Relaxed point defects in Rb2SnPtSe4 (I4/mcm)

Each is one defect in a periodic cell, named by the atoms that it adds and removes. Nearby atoms may have rearranged, and its site needn't be the most stable one. Unless it was free, the lattice is the bulk crystal's, which may come from another functional.

One Se vacancy (Pt8Rb16Se31Sn8, charge -2), loosely relaxed in r2SCAN+rVV10:
63
Lattice="-8.0644 -8.0644 0 8.0644 -8.0644 0 0 0 14.2733" pbc="T T T"
Pt -4.029 -8.054 0.013
Pt -0.035 -4.063 0.013
Rb 3.817 -12.04 0.068
Rb 0.031 -8.232 0.057
Pt 0.061 -12.019 0.32
Se 5.269 -9.349 1.735
Se 2.74 -6.828 1.73
Se 1.266 -2.776 1.704
Se -2.762 -9.298 1.758
Se -5.271 -6.785 1.753
Se -1.272 -5.296 1.776
Se -1.179 -13.284 1.997
Sn 0.457 -11.671 3.284
Rb 0.034 -16.028 3.569
Rb -3.926 -12.065 3.568
Sn 4.024 -8.068 3.556
Sn -3.982 -8.007 3.59
Rb 0.004 -8.038 3.632
Rb -3.987 -4.031 3.642
Sn 0.035 -4.008 3.563
Se 1.262 -13.307 5.345
Se -1.188 -10.852 5.322
Se 2.756 -9.342 5.349
Se 5.289 -6.809 5.349
Se -5.238 -9.272 5.404
Se -2.713 -6.749 5.42
Se 1.288 -5.265 5.406
Se -1.224 -2.747 5.396
Rb 0.048 -16.027 7.097
Pt 0.015 -12.088 7.122
Rb -3.925 -12.047 7.092
Pt 4.038 -8.058 7.088
Pt -3.979 -8.01 7.147
Pt -0.003 -4.038 7.141
Rb 3.914 -12.088 7.169
Rb 0.006 -8.186 7.162
Se -5.251 -9.279 8.848
Se 5.303 -6.792 8.75
Se 1.229 -13.354 8.92
Se -1.262 -10.866 8.901
Se 2.854 -9.241 8.914
Se -2.733 -6.765 8.916
Se 1.218 -5.32 8.885
Se -1.288 -2.812 8.875
Rb 3.9 -3.97 10.637
Rb 0.056 -0.129 10.639
Rb 3.894 -12.035 10.741
Rb 0.05 -8.196 10.732
Sn -4.01 -8.041 10.711
Sn 4.186 -7.911 10.725
Sn -0.066 -4.091 10.726
Sn -0.184 -12.268 10.798
Se -1.734 -13.826 12.012
Se 5.253 -9.375 12.545
Se -2.791 -9.329 12.547
Se -5.302 -6.816 12.538
Se 2.716 -6.842 12.536
Se 1.211 -2.819 12.548
Se -1.322 -5.334 12.568
Se 1.066 -10.998 12.66
Rb -0.128 -15.856 14.261
Rb -3.755 -12.227 14.261
Pt 3.988 -8.104 14.266

One Se vacancy (Pt8Rb16Se31Sn8, charge -1, atomic moments summing to 0.7 μB), relaxed in r2SCAN+rVV10:
63
Lattice="-8.0644 -8.0644 0 8.0644 -8.0644 0 0 0 14.2733" pbc="T T T"
Rb -0.056 -16.064 0.023
Pt -0.178 -12.274 0.01
Rb -3.97 -12.153 0.023
Rb 3.921 -12.077 0.036
Rb 0.009 -8.16 0.032
Pt -4.026 -8.056 0.012
Pt 3.998 -8.098 0.028
Pt -0.023 -4.051 0.012
Se 1.252 -2.783 1.736
Se 5.249 -9.355 1.774
Se -2.769 -9.308 1.76
Se -5.279 -6.797 1.751
Se 2.738 -6.848 1.765
Se -1.272 -5.299 1.763
Se -1.31 -13.41 1.894
Sn 0.311 -11.803 3.166
Rb 0.016 -16.064 3.586
Rb -3.968 -12.081 3.584
Rb 4.03 -12.084 3.624
Rb 0.014 -8.069 3.62
Sn -3.996 -8.021 3.593
Sn 4.052 -8.039 3.606
Sn 0.009 -4.027 3.577
Se -1.191 -10.865 5.244
Se 1.237 -13.3 5.263
Se -5.25 -9.28 5.411
Se 2.793 -9.3 5.422
Se -2.731 -6.762 5.415
Se 5.307 -6.788 5.429
Se 1.277 -5.272 5.411
Se -1.242 -2.754 5.401
Pt 0.027 -12.07 7.039
Rb 0.045 -16.047 7.115
Rb 3.962 -12.105 7.138
Rb -3.948 -12.048 7.113
Rb -0.008 -8.131 7.134
Pt 0.003 -4.025 7.143
Pt -3.991 -8.021 7.152
Pt 4.056 -8.039 7.164
Se 1.26 -13.335 8.833
Se -1.243 -10.829 8.821
Se -5.259 -9.29 8.868
Se 2.802 -9.294 8.908
Se -2.741 -6.773 8.913
Se 5.314 -6.783 8.905
Se 1.25 -5.29 8.887
Se -1.266 -2.777 8.878
Sn -0.059 -12.144 10.676
Rb 3.958 -12.07 10.728
Rb -8.037 -8.089 10.688
Rb 0.025 -8.133 10.725
Sn -4.012 -8.049 10.715
Sn 4.066 -8.034 10.735
Sn -0.031 -4.052 10.715
Rb 4.003 -4.002 10.686
Se -1.396 -13.486 12.375
Se -5.296 -6.815 12.541
Se -1.289 -5.313 12.548
Se 1.232 -2.798 12.55
Se 1.123 -10.962 12.644
Se -2.783 -9.329 12.55
Se 5.271 -9.346 12.565
Se 2.75 -6.827 12.557

One Pt vacancy (Pt7Rb16Se32Sn8, charge -2), loosely relaxed in r2SCAN+rVV10:
63
Lattice="-8.0644 -8.0644 0 8.0644 -8.0644 0 0 0 14.2733" pbc="T T T"
Rb -0.11 -15.903 0.001
Rb -3.808 -12.206 0.002
Pt 4.031 -8.065 -0.001
Pt -0.004 -4.034 0
Se -2.784 -9.313 1.748
Se 5.296 -9.334 1.736
Se -5.285 -6.815 1.738
Se 2.761 -6.799 1.728
Se -1.267 -5.302 1.719
Se 1.261 -2.774 1.729
Se -1.451 -13.549 2.081
Se 1.432 -10.665 2.069
Sn -0.006 -12.105 3.492
Sn -0.004 -4.042 3.546
Sn -4.033 -8.058 3.58
Rb 0.001 -8.055 3.605
Sn 4.031 -8.06 3.555
Rb -4.025 -4.032 3.604
Rb 4.014 -4.033 3.607
Rb -0.001 -0.019 3.606
Se 1.254 -13.351 5.388
Se -1.255 -10.843 5.382
Se -5.292 -9.319 5.401
Se 2.787 -9.307 5.399
Se -2.774 -6.802 5.408
Se 5.274 -6.822 5.403
Se 1.25 -5.287 5.4
Se -1.255 -2.785 5.39
Rb -0.02 -16.051 7.136
Rb -3.955 -12.116 7.136
Pt -0.002 -12.098 7.136
Rb 3.954 -12.077 7.136
Pt -4.032 -8.063 7.136
Rb 0.018 -8.142 7.136
Pt 4.031 -8.066 7.136
Pt -0.003 -4.034 7.136
Se 1.254 -13.35 8.891
Se -1.255 -10.843 8.884
Se -5.289 -9.324 8.865
Se 2.788 -9.308 8.871
Se -2.773 -6.809 8.874
Se 5.274 -6.823 8.871
Se 1.252 -5.28 8.882
Se -1.252 -2.778 8.873
Sn -4.032 -8.07 10.694
Sn 4.033 -8.067 10.717
Rb 0 -8.05 10.666
Rb -4.019 -4.031 10.664
Sn 0 -4.025 10.726
Rb 4.019 -4.033 10.668
Rb -0.001 -0.013 10.667
Sn 0 -12.093 10.781
Se -1.441 -13.535 12.197
Se 1.443 -10.651 12.197
Se -2.781 -9.318 12.534
Se 5.3 -9.331 12.544
Se -5.286 -6.816 12.524
Se 2.765 -6.797 12.536
Se -1.266 -5.295 12.542
Se 1.263 -2.766 12.555
Rb 3.81 -11.992 14.27
Rb 0.105 -8.286 14.271
Pt -4.034 -8.065 14.271

One Sn vacancy (Pt8Rb16Se32Sn7, charge -4), loosely relaxed in r2SCAN+rVV10:
63
Lattice="-8.0644 -8.0644 0 8.0644 -8.0644 0 0 0 14.2733" pbc="T T T"
Rb -0.052 -16.061 0.012
Rb -3.959 -12.146 0.013
Rb 3.957 -12.034 0.022
Rb 0.056 -8.133 0.017
Pt 0.004 -4.03 0.014
Pt 4.037 -8.058 0.069
Se -1.3 -13.399 1.513
Se 1.274 -10.812 1.54
Se -2.788 -9.303 1.667
Se -5.279 -6.814 1.653
Se -1.261 -5.291 1.742
Se 5.296 -9.319 1.819
Se 2.774 -6.795 1.809
Se 1.265 -2.774 1.755
Sn -4.035 -8.054 3.51
Rb -0.001 -15.624 3.568
Rb -3.529 -12.094 3.564
Rb 3.527 -12.094 3.572
Rb -0.002 -8.546 3.567
Sn 4.033 -8.054 3.627
Sn 0 -4.039 3.568
Se -5.296 -9.321 5.318
Se -2.775 -6.797 5.328
Se 1.261 -5.293 5.393
Se -1.265 -2.775 5.38
Se 2.786 -9.304 5.469
Se 5.277 -6.814 5.484
Se 1.31 -13.411 5.629
Se -1.264 -10.824 5.589
Rb 0.049 -16.067 7.126
Rb 3.962 -12.146 7.124
Rb -3.953 -12.033 7.113
Pt -4.037 -8.06 7.068
Rb -0.059 -8.138 7.117
Pt -0.002 -4.031 7.121
Pt 4.029 -8.062 7.21
Pt 0.015 -12.106 7.252
Se -5.298 -9.33 8.822
Se -2.769 -6.799 8.827
Se 2.77 -9.324 8.945
Se 1.26 -5.285 8.877
Se -1.261 -2.774 8.871
Se 1.315 -13.406 8.988
Se -1.303 -10.785 8.956
Se 5.29 -6.805 8.951
Sn -4.032 -8.066 10.636
Rb -0.001 -16.101 10.706
Rb -4.005 -12.093 10.699
Sn 0.002 -12.082 10.705
Rb 4.008 -12.093 10.71
Rb -0.001 -8.086 10.703
Sn 0.002 -4.025 10.704
Sn 4.032 -8.067 10.774
Se -1.313 -13.401 12.424
Se 1.307 -10.781 12.45
Se -2.771 -9.323 12.465
Se -5.292 -6.804 12.458
Se -1.258 -5.284 12.531
Se 1.263 -2.772 12.538
Se 5.298 -9.328 12.589
Se 2.768 -6.798 12.582
Pt -0.01 -12.097 14.156
Pt -4.03 -8.06 14.2

One Sn vacancy (Pt8Rb16Se32Sn7, charge -3, atomic moments summing to 0.7 μB), loosely relaxed in r2SCAN+rVV10:
63
Lattice="-8.0644 -8.0644 0 8.0644 -8.0644 0 0 0 14.2733" pbc="T T T"
Rb -0.045 -16.069 0.016
Rb -3.979 -12.132 0.011
Pt -0.015 -12.098 0
Rb 3.952 -12.037 0.028
Rb 0.049 -8.134 0.02
Pt 0.001 -4.03 0.016
Pt 4.03 -8.061 0.07
Se -1.313 -13.392 1.582
Se 1.233 -10.843 1.65
Se -2.784 -9.304 1.667
Se -5.28 -6.809 1.657
Se -1.265 -5.292 1.744
Se 5.29 -9.318 1.819
Se 2.771 -6.8 1.808
Se 1.262 -2.769 1.757
Sn -4.032 -8.054 3.504
Rb -0.001 -15.744 3.569
Rb -3.682 -12.092 3.56
Rb 3.677 -12.092 3.576
Rb -0.001 -8.386 3.567
Sn 4.031 -8.054 3.632
Sn 0 -4.037 3.568
Se -5.289 -9.321 5.318
Se -2.771 -6.802 5.329
Se 1.264 -5.293 5.391
Se -1.263 -2.771 5.38
Se -1.223 -10.856 5.477
Se 2.782 -9.305 5.469
Se 5.279 -6.81 5.48
Se 1.32 -13.403 5.561
Rb 0.043 -16.074 7.121
Pt 0.018 -12.104 7.137
Rb 3.982 -12.132 7.126
Rb -3.948 -12.037 7.107
Pt -4.031 -8.063 7.067
Rb -0.051 -8.139 7.113
Pt 0.001 -4.03 7.12
Pt 4.03 -8.059 7.207
Se -5.293 -9.326 8.816
Se -2.77 -6.801 8.825
Se 1.291 -13.378 8.943
Se -1.277 -10.812 8.924
Se 2.773 -9.322 8.944
Se 1.262 -5.285 8.873
Se -1.255 -2.774 8.871
Se 5.291 -6.805 8.951
Sn -4.033 -8.066 10.636
Rb 0.001 -16.106 10.704
Rb -4.011 -12.094 10.7
Sn 0.002 -12.091 10.705
Rb 4.013 -12.094 10.709
Rb -0.001 -8.081 10.704
Sn 0.002 -4.03 10.704
Sn 4.032 -8.066 10.773
Se -1.288 -13.375 12.468
Se 1.278 -10.809 12.484
Se -2.773 -9.321 12.466
Se -5.292 -6.804 12.458
Se -1.26 -5.283 12.535
Se 1.255 -2.773 12.539
Se 5.292 -9.325 12.594
Se 2.77 -6.799 12.584
Pt -4.032 -8.059 14.203

One interstitial Se atom (Pt8Rb16Se33Sn8, charge -2), relaxed in r2SCAN+rVV10:
65
Lattice="-8.0644 -8.0644 0 8.0644 -8.0644 0 0 0 14.2733" pbc="T T T"
Rb -0.263 -15.813 0.041
Rb -4.031 -11.967 0.009
Pt -0.055 -11.977 0.012
Pt 4.026 -8.04 0.049
Rb 0.086 -7.963 0.084
Pt -3.756 -8.519 0.299
Se 1.074 -2.815 1.482
Se -1.42 -5.376 1.743
Se -1.332 -13.226 1.764
Se 1.293 -10.792 1.753
Se 5.257 -9.345 1.786
Se -5.138 -7.117 1.825
Se 2.848 -6.733 1.802
Se -2.323 -9.371 2.167
Sn -0.069 -4.009 3.414
Rb -7.954 -8.073 3.541
Rb -4.091 -11.981 3.574
Sn -0.058 -11.971 3.561
Sn 4.111 -8.009 3.621
Rb -4.088 -4.094 3.558
Rb 0.181 -7.957 3.701
Sn -3.809 -8.073 3.772
Se 1.212 -13.338 5.287
Se 1.273 -5.183 5.27
Se -1.301 -2.725 5.257
Se -1.289 -10.768 5.416
Se 5.372 -6.724 5.425
Se -5.204 -9.269 5.541
Se 2.847 -9.245 5.455
Se -2.698 -6.696 5.601
Pt -0.051 -4.008 6.983
Pt 0.002 -12.104 7.089
Rb 3.966 -12.101 7.116
Rb 0.041 -0.048 7.147
Rb -4.007 -12.017 7.221
Rb -0.091 -8.139 7.209
Pt 4.111 -7.965 7.179
Pt -3.994 -7.981 7.334
Se 1.271 -13.4 8.684
Se 1.176 -5.357 8.682
Se -1.36 -2.815 8.719
Se 2.812 -9.195 8.886
Se 5.351 -6.731 8.95
Se -1.103 -10.957 8.961
Se -5.27 -9.223 9.022
Se -2.843 -6.782 9.151
Sn -0.318 -4.352 10.486
Rb 4.035 -11.874 10.606
Rb 0.017 -8.126 10.685
Sn 0.306 -12.309 10.782
Rb -4.01 -11.887 10.757
Sn 4.059 -7.979 10.758
Rb -0.022 -0.184 10.771
Sn -4.297 -7.936 11.105
Se -5.862 -6.037 12.031
Se 1.01 -3.225 12.297
Se -1.356 -13.189 12.529
Se -1.548 -5.516 12.457
Se 1.212 -10.679 12.585
Se 5.24 -9.328 12.587
Se -2.485 -9.197 12.573
Se 2.812 -6.731 12.586
Se -5.633 -9.079 13.219
Pt -0.241 -4.223 14.128
Rb -4.183 -4.196 14.263

One interstitial Se atom (Pt8Rb16Se33Sn8, charge -1, atomic moments summing to 0.7 μB), relaxed in r2SCAN+rVV10:
65
Lattice="-8.0644 -8.0644 0 8.0644 -8.0644 0 0 0 14.2733" pbc="T T T"
Pt -0.064 -12.061 0.009
Rb -4.058 -12.032 0.019
Pt 3.958 -8.056 0.041
Rb -4.13 -4.208 0.004
Rb 0.045 -8.033 0.058
Rb 7.623 -7.91 0.147
Pt -3.877 -8.556 0.247
Se 1.095 -2.819 1.626
Se 1.266 -10.862 1.743
Se -1.345 -13.277 1.778
Se 5.148 -9.395 1.786
Se -5.189 -7.112 1.808
Se 2.782 -6.751 1.793
Se -1.391 -5.4 1.783
Se -2.408 -9.413 2.062
Sn -0.066 -4.071 3.508
Rb -4.105 -12.023 3.583
Sn -0.065 -12.023 3.578
Rb -7.987 -8.09 3.602
Sn 4.052 -8.016 3.616
Rb -4.101 -4.103 3.577
Sn -3.838 -8.098 3.715
Rb 0.134 -8.02 3.661
Se 1.286 -5.265 5.327
Se 1.205 -13.315 5.365
Se -1.311 -10.76 5.386
Se 5.35 -6.751 5.408
Se -1.257 -2.768 5.352
Se -5.209 -9.268 5.512
Se 2.829 -9.275 5.456
Se -2.682 -6.717 5.504
Pt -0.04 -12.048 7.11
Rb -4.035 -4.042 7.134
Pt 0.03 -4.036 7.063
Rb -4.023 -12.036 7.176
Rb -8.003 -8.062 7.172
Rb -0.025 -8.08 7.17
Pt 4.089 -7.98 7.168
Pt -3.948 -7.983 7.257
Se 1.236 -13.288 8.783
Se 1.279 -5.353 8.773
Se -1.218 -2.791 8.8
Se -1.237 -10.839 8.9
Se 2.798 -9.213 8.878
Se 5.337 -6.736 8.929
Se -5.215 -9.203 8.977
Se -2.706 -6.764 9.009
Rb 4.146 -11.833 10.563
Sn -0.123 -4.255 10.597
Sn 0.066 -12.134 10.715
Rb -4.062 -11.957 10.724
Rb 0.023 -8.113 10.707
Sn 4.029 -7.968 10.738
Rb -0.012 -0.059 10.747
Sn -4.109 -7.894 10.923
Se -5.594 -6.055 11.926
Se -1.333 -13.287 12.518
Se -2.572 -9.29 12.549
Se -1.43 -5.45 12.485
Se 1.092 -3.067 12.49
Se 1.216 -10.798 12.572
Se 5.191 -9.321 12.572
Se 2.763 -6.737 12.57
Se -5.738 -8.659 13.091
Pt -0.173 -4.199 14.232

One interstitial Rb atom (Pt8Rb17Se32Sn8, charge +1), relaxed in r2SCAN+rVV10:
65
Lattice="-8.0644 -8.0644 0 8.0644 -8.0644 0 0 0 14.2733" pbc="T T T"
Rb -6.851 -8.88 0.037
Pt -3.898 -7.894 0.002
Pt -0.026 -4.312 0.004
Se -2.767 -9.265 1.733
Se 2.837 -6.856 1.713
Se -1.243 -12.834 1.799
Se 1.463 -10.689 1.769
Se 5.287 -9.438 1.773
Se -5.207 -6.68 1.784
Se -1.375 -5.425 1.766
Se 1.328 -3.269 1.819
Rb -8.025 -8.058 3.539
Sn 0.191 -11.892 3.635
Rb 0.042 -8.059 3.575
Sn 4.049 -8.105 3.576
Sn -3.966 -8.003 3.59
Sn -0.104 -4.235 3.644
Rb -3.99 -4.026 3.625
Rb -3.988 -12.092 3.653
Se 1.294 -13.353 5.389
Se -1.193 -10.77 5.426
Se -5.238 -9.268 5.395
Se 2.785 -9.345 5.393
Se -2.696 -6.771 5.41
Se 5.32 -6.849 5.394
Se 1.282 -5.349 5.443
Se -1.212 -2.776 5.393
Rb -3.986 -12.092 7.134
Pt 0.053 -12.076 7.128
Rb -8.027 -8.059 7.133
Rb 0.042 -8.054 7.134
Pt 4.053 -8.097 7.13
Pt -3.975 -8.018 7.137
Rb -3.993 -4.03 7.133
Pt 0.029 -4.048 7.14
Se -1.193 -10.766 8.82
Se 1.28 -5.346 8.847
Se 1.291 -13.35 8.878
Se -5.243 -9.268 8.869
Se 2.776 -9.35 8.854
Se 5.314 -6.852 8.88
Se -2.705 -6.775 8.878
Se -1.216 -2.774 8.875
Rb -4.006 -12.084 10.614
Sn 0.193 -11.874 10.619
Sn -0.105 -4.221 10.638
Rb -3.999 -4.04 10.643
Rb -8.025 -8.07 10.727
Rb 0.03 -8.058 10.695
Sn 4.036 -8.118 10.681
Sn -3.979 -8.014 10.691
Se -1.256 -12.798 12.447
Se 1.466 -10.686 12.5
Se 5.267 -9.456 12.486
Se 2.831 -6.857 12.538
Se -5.23 -6.696 12.494
Se -1.373 -5.423 12.505
Se 1.317 -3.244 12.47
Se -2.773 -9.267 12.552
Rb 6.793 -7.174 14.23
Rb -4.008 -12.075 14.272
Pt 0.109 -11.783 14.265
Pt 3.932 -8.258 14.265
Rb 0.028 -8.061 14.271
Rb -3.999 -4.041 14.271

One interstitial Pt atom (Pt9Rb16Se32Sn8, charge +2), relaxed in r2SCAN+rVV10:
65
Lattice="-8.0644 -8.0644 0 8.0644 -8.0644 0 0 0 14.2733" pbc="T T T"
Pt -2.33 -6.886 1.495
Se -1.252 -13.34 1.707
Se 1.252 -10.853 1.719
Se 5.289 -9.367 1.73
Se -2.839 -9.265 1.651
Se -5.513 -6.808 1.709
Se 2.818 -6.82 1.715
Se -1.162 -4.919 1.729
Se 1.398 -2.69 1.75
Rb -3.944 -12.128 3.58
Sn 0.024 -12.12 3.556
Rb 0.077 -8.077 3.617
Sn 4.03 -8.101 3.561
Rb 7.99 -8.032 3.578
Sn -4.112 -7.928 3.562
Rb -4.026 -4.032 3.582
Sn 0.206 -3.825 3.72
Se -5.292 -9.336 5.336
Se 1.284 -13.388 5.367
Se -1.219 -10.861 5.381
Se 2.772 -9.36 5.379
Se -2.8 -6.827 5.427
Se 5.267 -6.837 5.394
Se 1.309 -5.295 5.437
Se -1.242 -2.753 5.466
Rb -3.981 -12.103 7.132
Pt 0.036 -12.135 7.108
Rb -8.052 -8.053 7.128
Pt -4.059 -8.104 7.115
Rb -0.001 -8.099 7.141
Pt 4.024 -8.102 7.12
Rb -4.041 -4.049 7.139
Pt 0.023 -4.063 7.172
Se 1.292 -13.4 8.848
Se -1.219 -10.879 8.839
Se -5.324 -9.382 8.838
Se 2.771 -9.358 8.852
Se -2.802 -6.852 8.863
Se 5.292 -6.849 8.852
Se 1.285 -5.332 8.892
Se -1.236 -2.82 8.897
Sn -4.097 -8.099 10.648
Rb -3.97 -12.127 10.661
Sn 0.029 -12.148 10.657
Rb -0.02 -8.096 10.687
Sn 4.047 -8.117 10.67
Rb 8.015 -8.107 10.657
Rb -3.994 -4.068 10.682
Sn 0.05 -4.058 10.708
Se -1.231 -13.376 12.502
Se 1.282 -10.897 12.482
Se 5.272 -9.389 12.513
Se -2.851 -9.276 12.542
Se -5.41 -6.827 12.463
Se 2.836 -6.828 12.496
Se 1.365 -2.756 12.487
Se -1.149 -5.27 12.606
Pt 0.019 -12.117 14.241
Rb 3.938 -12.117 14.221
Rb 0.245 -8.179 14.16
Rb 7.939 -8.101 14.234
Pt -4.208 -8.048 14.225
Rb 4.088 -4.129 14.222
Pt 4.046 -8.11 14.252
Pt 0.155 -3.948 14.259

One interstitial Sn atom (Pt8Rb16Se32Sn9, charge +2), relaxed in r2SCAN+rVV10:
65
Lattice="-8.0644 -8.0644 0 8.0644 -8.0644 0 0 0 14.2733" pbc="T T T"
Rb 3.967 -12.151 0.029
Pt 0.082 -11.856 0.012
Pt 3.92 -8.279 0.022
Pt -3.939 -8.149 0.047
Rb 0.057 -8.04 0.027
Pt 0.039 -4.206 0.025
Rb 4.138 -4.199 0.019
Sn -6.452 -8.995 0.089
Se -1.209 -12.987 1.822
Se 1.39 -10.699 1.786
Se 5.231 -9.5 1.798
Se -2.719 -9.399 1.802
Se -5.212 -6.869 1.816
Se 2.826 -6.885 1.754
Se -1.316 -5.315 1.774
Se 1.433 -3.152 1.766
Rb -0.025 -16.045 3.522
Sn 4.022 -8.167 3.607
Rb 0.05 -7.982 3.61
Rb -4.063 -4.091 3.644
Sn 0.107 -11.87 3.655
Sn -3.951 -8.152 3.677
Sn -0.124 -4.057 3.658
Rb 4.091 -4.142 3.681
Se 1.211 -13.296 5.433
Se -1.272 -10.706 5.425
Se -5.302 -9.355 5.439
Se 2.723 -9.378 5.417
Se 5.273 -6.902 5.431
Se -1.307 -2.672 5.401
Se -2.765 -6.815 5.462
Se 1.21 -5.213 5.463
Rb 0.027 -16.062 7.163
Rb -3.968 -12.135 7.163
Rb 4.003 -12.107 7.163
Pt -0.037 -12.004 7.152
Pt -4.044 -8.082 7.177
Pt 3.996 -8.143 7.159
Rb 0.038 -8.012 7.159
Pt -0.06 -3.927 7.159
Se 1.208 -13.289 8.885
Se -1.274 -10.695 8.863
Se 2.71 -9.378 8.887
Se -5.302 -9.347 8.912
Se 5.264 -6.901 8.901
Se -2.776 -6.82 8.908
Se 1.207 -5.208 8.864
Se -1.312 -2.668 8.903
Sn 0.11 -11.838 10.643
Rb 4.069 -4.125 10.644
Sn 4.004 -8.174 10.707
Sn -3.968 -8.15 10.697
Rb 0.036 -7.975 10.713
Rb -4.076 -4.098 10.681
Sn -0.124 -4.037 10.662
Rb -0.023 -16.049 10.795
Se -1.223 -12.946 12.463
Se 1.393 -10.689 12.533
Se 5.199 -9.521 12.514
Se -1.312 -5.303 12.538
Se -2.724 -9.395 12.569
Se -5.233 -6.872 12.556
Se 2.817 -6.885 12.559
Se 1.401 -3.097 12.569
Rb 6.906 -7.373 14.242

One interstitial Sn atom (Pt8Rb16Se32Sn9, charge +1, atomic moments summing to 0.6 μB), relaxed in r2SCAN+rVV10:
65
Lattice="-8.0644 -8.0644 0 8.0644 -8.0644 0 0 0 14.2733" pbc="T T T"
Pt 0.076 -11.851 0.018
Pt 3.912 -8.258 0.023
Pt -3.889 -8.089 0.043
Rb 0.048 -8.03 0.027
Pt 0.044 -4.174 0.028
Rb -4.083 -4.091 0.027
Rb 4.114 -4.113 0.021
Sn -6.392 -9.034 0.063
Se -1.327 -5.332 1.735
Se -1.225 -12.98 1.821
Se 1.393 -10.699 1.788
Se 5.205 -9.493 1.8
Se -2.682 -9.375 1.799
Se 2.819 -6.861 1.754
Se -5.188 -6.828 1.811
Se 1.412 -3.092 1.798
Rb -0.002 -16.1 3.487
Sn 4.005 -8.157 3.607
Sn -3.945 -8.133 3.645
Rb 0.037 -7.978 3.605
Rb -4.049 -4.097 3.641
Sn 0.105 -11.878 3.651
Sn -0.12 -4.086 3.652
Rb 4.068 -4.125 3.674
Se 1.208 -13.31 5.429
Se -1.271 -10.721 5.43
Se 2.713 -9.378 5.417
Se -5.289 -9.345 5.423
Se 5.27 -6.903 5.429
Se -1.327 -2.713 5.417
Se -2.761 -6.818 5.457
Se 1.209 -5.26 5.477
Rb 0.016 -16.103 7.158
Rb 4.007 -12.114 7.163
Pt -0.038 -12.022 7.154
Pt -4.04 -8.083 7.173
Pt 3.99 -8.144 7.16
Rb 0.026 -8.016 7.163
Rb 4.059 -4.077 7.164
Pt -0.067 -3.966 7.165
Se 1.206 -13.305 8.89
Se -1.275 -10.713 8.864
Se 2.703 -9.379 8.891
Se -5.296 -9.343 8.911
Se 5.262 -6.902 8.902
Se -2.769 -6.821 8.898
Se 1.202 -5.249 8.87
Se -1.333 -2.698 8.891
Sn 0.105 -11.853 10.651
Sn 3.991 -8.164 10.71
Sn -3.96 -8.138 10.705
Rb 0.025 -7.971 10.721
Rb -4.059 -4.103 10.684
Rb 4.053 -4.111 10.653
Sn -0.123 -4.048 10.679
Rb -0.005 -16.093 10.826
Se -1.228 -12.959 12.473
Se 1.392 -10.694 12.532
Se 5.186 -9.506 12.518
Se -5.204 -6.84 12.544
Se 1.401 -3.049 12.549
Se -2.686 -9.366 12.555
Se 2.811 -6.863 12.56
Se -1.321 -5.32 12.579
Rb 6.931 -7.39 14.266

Se in place of one Rb atom (Pt8Rb15Se33Sn8, charge +1), relaxed in r2SCAN+rVV10:
64
Lattice="-8.0644 -8.0644 0 8.0644 -8.0644 0 0 0 14.2733" pbc="T T T"
Rb 3.993 -12.132 0.002
Rb -4.034 -12.035 0.005
Rb -0.016 -8.118 0.041
Pt 4.209 -8.044 0.073
Pt -0.093 -3.893 0.094
Se -1.295 -13.417 1.716
Se -2.836 -9.325 1.719
Se -5.366 -6.859 1.682
Se 1.232 -10.911 1.755
Se 5.334 -9.312 1.846
Se 2.841 -6.829 1.76
Se -1.295 -5.277 1.767
Se 0.909 -2.566 1.89
Se -0.459 -0.6 2.511
Sn -4.115 -8.066 3.539
Sn -0.012 -12.225 3.573
Rb 3.947 -12.154 3.608
Rb -4.025 -12.061 3.593
Rb -0.025 -8.15 3.569
Sn 4.004 -7.962 3.728
Sn -0.154 -4.138 3.747
Se -2.777 -6.813 5.319
Se 1.271 -13.371 5.427
Se -1.255 -10.885 5.359
Se -5.259 -9.356 5.387
Se 1.281 -5.334 5.444
Se 2.784 -9.334 5.451
Se 5.271 -6.735 5.495
Se -1.357 -2.887 5.537
Rb 0.01 -0.053 6.794
Pt 0.011 -12.084 7.128
Pt -3.985 -8.069 7.089
Rb -0.002 -8.087 7.139
Rb -4.021 -12.051 7.177
Pt 4.022 -8.047 7.202
Rb -4.075 -4.091 7.186
Pt 0.007 -4.112 7.217
Se -5.259 -9.294 8.829
Se -2.705 -6.801 8.822
Se 1.255 -13.334 8.879
Se -1.244 -10.799 8.859
Se 2.797 -9.325 8.941
Se 5.292 -6.794 8.92
Se -1.221 -2.811 8.919
Se 1.31 -5.307 8.966
Rb -8.014 -8.046 10.484
Sn -3.952 -8.066 10.633
Rb -4.043 -12.047 10.711
Sn 0.008 -12.048 10.682
Rb 0.035 -8.057 10.733
Rb -3.987 -4.017 10.709
Sn 4.089 -8.082 10.753
Sn 0.052 -4.013 10.766
Se -5.157 -6.736 12.429
Se -1.342 -13.259 12.465
Se -2.747 -9.304 12.514
Se 1.25 -10.849 12.568
Se 5.401 -9.315 12.574
Se 2.852 -6.871 12.644
Se -1.181 -5.268 12.628
Se 1.237 -2.705 12.62
Rb 0.162 -15.812 13.85
Pt -4.035 -8.047 14.229
Pt -0.039 -12.124 14.264
